Relaxed structures from a DFT study of the reaction C2H2(g) → C2H2* (addition to dangling bonds; one C atom bonds to each site) at the two atoms of one dimer (bare Ge and bare Ge) on otherwise Cl-covered Si(001)-2×1

They can include metastable forms and reference structures, such as a clean host or a free molecule. Learned potentials proposed many of the starting structures, and made any amorphous part.

A slab (C2Cl14Ge2H34Si110), relaxed in r2SCAN+rVV10 with the first 64 atoms held:
162
Lattice="15.3748 0 0 0 15.3748 0 0 0 25" pbc="T T F"
H 1.922 0.789 6
H 5.766 0.789 6
H 9.609 0.789 6
H 13.453 0.789 6
H 1.922 3.055 6
H 5.766 3.055 6
H 9.609 3.055 6
H 13.453 3.055 6
H 1.922 4.633 6
H 5.766 4.633 6
H 9.609 4.633 6
H 13.453 4.633 6
H 1.922 6.899 6
H 5.766 6.899 6
H 9.609 6.899 6
H 13.453 6.899 6
H 1.922 8.476 6
H 5.766 8.476 6
H 9.609 8.476 6
H 13.453 8.476 6
H 1.922 10.742 6
H 5.766 10.742 6
H 9.609 10.742 6
H 13.453 10.742 6
H 1.922 12.32 6
H 5.766 12.32 6
H 9.609 12.32 6
H 13.453 12.32 6
H 1.922 14.586 6
H 5.766 14.586 6
H 9.609 14.586 6
H 13.453 14.586 6
Si 1.922 1.922 6.968
Si 5.766 1.922 6.968
Si 9.609 1.922 6.968
Si 13.453 1.922 6.968
Si 1.922 5.766 6.968
Si 5.766 5.766 6.968
Si 9.609 5.766 6.968
Si 13.453 5.766 6.968
Si 1.922 9.609 6.968
Si 5.766 9.609 6.968
Si 9.609 9.609 6.968
Si 13.453 9.609 6.968
Si 1.922 13.453 6.968
Si 5.766 13.453 6.968
Si 9.609 13.453 6.968
Si 13.453 13.453 6.968
Si 0 1.922 8.327
Si 3.844 1.922 8.327
Si 7.687 1.922 8.327
Si 11.531 1.922 8.327
Si 0 5.766 8.327
Si 3.844 5.766 8.327
Si 7.687 5.766 8.327
Si 11.531 5.766 8.327
Si 0 9.609 8.327
Si 3.844 9.609 8.327
Si 7.687 9.609 8.327
Si 11.531 9.609 8.327
Si 0 13.453 8.327
Si 3.844 13.453 8.327
Si 7.687 13.453 8.327
Si 11.531 13.453 8.327
Si 3.873 0 9.683
Si 7.652 0 9.681
Si 11.558 0 9.684
Si 15.343 0 9.683
Si 3.881 3.844 9.686
Si 7.659 3.843 9.684
Si 11.558 3.844 9.686
Si 15.347 3.843 9.683
Si 3.882 7.687 9.683
Si 7.658 7.688 9.687
Si 11.557 7.688 9.683
Si 15.346 7.688 9.684
Si 3.878 11.531 9.684
Si 7.656 11.532 9.684
Si 11.557 11.531 9.686
Si 15.343 11.53 9.684
Si 1.921 -0.001 10.963
Si 9.603 0.001 10.962
Si 1.925 3.842 10.961
Si 9.608 3.85 10.971
Si 1.927 7.685 10.959
Si 9.612 7.688 10.971
Si 1.922 11.531 10.961
Si 9.605 11.528 10.969
Si 5.762 0.001 11.117
Si 13.451 -0.001 11.116
Si 13.454 3.84 11.114
Si 5.772 3.852 11.124
Si 5.767 7.689 11.125
Si 13.45 7.686 11.113
Si 5.768 11.527 11.121
Si 13.449 11.53 11.119
Si 1.922 1.921 12.286
Si 9.599 1.922 12.284
Si 1.933 5.764 12.283
Si 9.583 5.77 12.3
Si 1.93 9.607 12.28
Si 9.571 9.608 12.298
Si 1.92 13.451 12.286
Si 9.596 13.455 12.283
Si 5.766 1.923 12.511
Si 13.453 1.92 12.514
Si 5.803 5.769 12.526
Si 13.462 5.766 12.508
Si 5.795 9.611 12.523
Si 13.45 9.602 12.516
Si 5.762 13.454 12.511
Si 13.448 13.452 12.514
Si 11.446 5.734 13.745
Si 0.092 1.92 13.766
Si 3.753 1.921 13.765
Si 7.773 1.929 13.773
Si 11.434 1.91 13.758
Si 0.101 5.763 13.763
Si 3.771 5.762 13.753
Si 7.794 5.868 13.82
Si 7.784 9.52 13.816
Si 0.098 9.603 13.759
Si 3.766 9.613 13.754
Si 11.423 9.641 13.753
Si 0.088 13.454 13.765
Si 3.749 13.452 13.766
Si 7.77 13.454 13.77
Si 11.429 13.461 13.759
Si 10.79 3.828 14.948
Si 8.371 3.882 14.947
Ge 10.591 7.676 14.886
Si 8.355 11.504 14.949
Si 3.132 0 14.978
Si 8.388 0.003 14.98
Si 10.807 -0.001 14.978
Si 0.719 3.842 14.976
Si 3.139 3.847 14.974
Si 0.743 7.684 14.967
Si 3.16 7.686 14.962
Si 0.71 11.527 14.967
Si 3.13 11.526 14.977
Si 10.774 11.551 14.96
Si 0.713 15.373 14.98
Ge 8.09 7.7 15.466
H 12.754 9.071 16.664
C 12.115 8.226 16.804
Cl 3.832 -0.001 16.915
Cl 7.694 0.003 16.92
Cl 11.521 0.002 16.913
Cl 0.009 3.847 16.913
Cl 3.837 3.846 16.913
Cl 11.492 3.829 16.907
Cl 7.725 3.887 16.914
Cl 0.075 7.679 16.93
Cl 3.88 7.688 16.895
Cl 3.815 11.527 16.92
Cl 7.687 11.506 16.905
Cl 15.345 11.5 16.898
Cl 11.477 11.563 16.914
Cl 0.01 15.367 16.917
C 11.382 7.284 17.039
H 10.88 6.427 17.436

A slab (C2Cl14Ge2H34Si110), relaxed in r2SCAN+rVV10 with the first 64 atoms held:
162
Lattice="15.3748 0 0 0 15.3748 0 0 0 25" pbc="T T F"
H 1.922 0.789 6
H 5.766 0.789 6
H 9.609 0.789 6
H 13.453 0.789 6
H 1.922 3.055 6
H 5.766 3.055 6
H 9.609 3.055 6
H 13.453 3.055 6
H 1.922 4.633 6
H 5.766 4.633 6
H 9.609 4.633 6
H 13.453 4.633 6
H 1.922 6.899 6
H 5.766 6.899 6
H 9.609 6.899 6
H 13.453 6.899 6
H 1.922 8.476 6
H 5.766 8.476 6
H 9.609 8.476 6
H 13.453 8.476 6
H 1.922 10.742 6
H 5.766 10.742 6
H 9.609 10.742 6
H 13.453 10.742 6
H 1.922 12.32 6
H 5.766 12.32 6
H 9.609 12.32 6
H 13.453 12.32 6
H 1.922 14.586 6
H 5.766 14.586 6
H 9.609 14.586 6
H 13.453 14.586 6
Si 1.922 1.922 6.968
Si 5.766 1.922 6.968
Si 9.609 1.922 6.968
Si 13.453 1.922 6.968
Si 1.922 5.766 6.968
Si 5.766 5.766 6.968
Si 9.609 5.766 6.968
Si 13.453 5.766 6.968
Si 1.922 9.609 6.968
Si 5.766 9.609 6.968
Si 9.609 9.609 6.968
Si 13.453 9.609 6.968
Si 1.922 13.453 6.968
Si 5.766 13.453 6.968
Si 9.609 13.453 6.968
Si 13.453 13.453 6.968
Si 0 1.922 8.327
Si 3.844 1.922 8.327
Si 7.687 1.922 8.327
Si 11.531 1.922 8.327
Si 0 5.766 8.327
Si 3.844 5.766 8.327
Si 7.687 5.766 8.327
Si 11.531 5.766 8.327
Si 0 9.609 8.327
Si 3.844 9.609 8.327
Si 7.687 9.609 8.327
Si 11.531 9.609 8.327
Si 0 13.453 8.327
Si 3.844 13.453 8.327
Si 7.687 13.453 8.327
Si 11.531 13.453 8.327
Si 3.871 0 9.681
Si 7.648 0 9.677
Si 11.558 0 9.682
Si 15.344 0 9.681
Si 3.88 3.844 9.685
Si 7.658 3.844 9.684
Si 11.557 3.845 9.686
Si 15.345 3.844 9.683
Si 3.883 7.687 9.684
Si 7.662 7.688 9.69
Si 11.557 7.687 9.685
Si 15.346 7.687 9.685
Si 3.88 11.53 9.685
Si 7.658 11.531 9.684
Si 11.558 11.53 9.686
Si 15.345 11.531 9.683
Si 1.92 0 10.963
Si 9.598 0 10.952
Si 1.923 3.843 10.961
Si 9.607 3.853 10.971
Si 1.927 7.687 10.96
Si 9.616 7.688 10.978
Si 1.924 11.531 10.961
Si 9.607 11.522 10.971
Si 5.759 0 11.115
Si 13.452 0 11.111
Si 13.452 3.845 11.117
Si 5.771 3.851 11.123
Si 5.769 7.687 11.127
Si 13.45 7.688 11.116
Si 5.771 11.523 11.124
Si 13.452 11.529 11.117
Si 1.92 1.922 12.285
Si 9.591 1.918 12.273
Si 1.93 5.766 12.283
Si 9.578 5.768 12.31
Si 1.93 9.608 12.282
Si 9.58 9.608 12.31
Si 1.92 13.452 12.285
Si 9.591 13.457 12.273
Si 5.762 1.922 12.509
Si 13.453 1.921 12.508
Si 5.802 5.768 12.528
Si 13.458 5.769 12.517
Si 5.803 9.607 12.529
Si 13.458 9.606 12.517
Si 5.762 13.453 12.509
Si 13.454 13.454 12.508
Si 11.429 1.904 13.738
Si 11.429 13.47 13.738
Si 0.09 1.921 13.765
Si 3.749 1.922 13.764
Si 7.769 1.923 13.766
Si 11.44 5.737 13.76
Si 0.101 5.769 13.765
Si 3.769 5.762 13.753
Si 7.789 5.866 13.828
Si 7.79 9.509 13.828
Si 0.101 9.605 13.765
Si 3.769 9.613 13.753
Si 11.44 9.636 13.762
Si 0.09 13.453 13.765
Si 3.749 13.453 13.764
Si 7.769 13.451 13.766
Si 10.777 3.809 14.937
Si 8.359 3.873 14.946
Ge 10.585 7.686 14.906
Si 8.359 11.501 14.946
Si 10.777 11.565 14.937
Si 0.712 0 14.978
Si 3.131 0 14.977
Si 8.388 0 14.976
Si 10.805 0 14.968
Si 0.715 3.845 14.972
Si 3.134 3.848 14.975
Si 0.743 7.687 14.975
Si 3.16 7.688 14.962
Si 0.715 11.53 14.972
Si 3.134 11.527 14.975
Ge 8.098 7.687 15.484
Cl 0.009 -0.001 16.916
Cl 3.833 0 16.913
Cl 7.698 -0.001 16.917
Cl 11.53 0.001 16.898
Cl 11.478 3.711 16.902
Cl 3.83 3.846 16.914
Cl 7.711 3.86 16.91
Cl 15.367 3.853 16.907
C 11.859 7.084 16.916
Cl 0.077 7.686 16.933
Cl 3.902 7.688 16.886
C 11.84 8.298 16.927
Cl 3.829 11.529 16.915
Cl 7.711 11.512 16.909
Cl 15.367 11.519 16.907
Cl 11.478 11.669 16.903
H 11.91 6.017 17.015
H 11.867 9.365 17.045
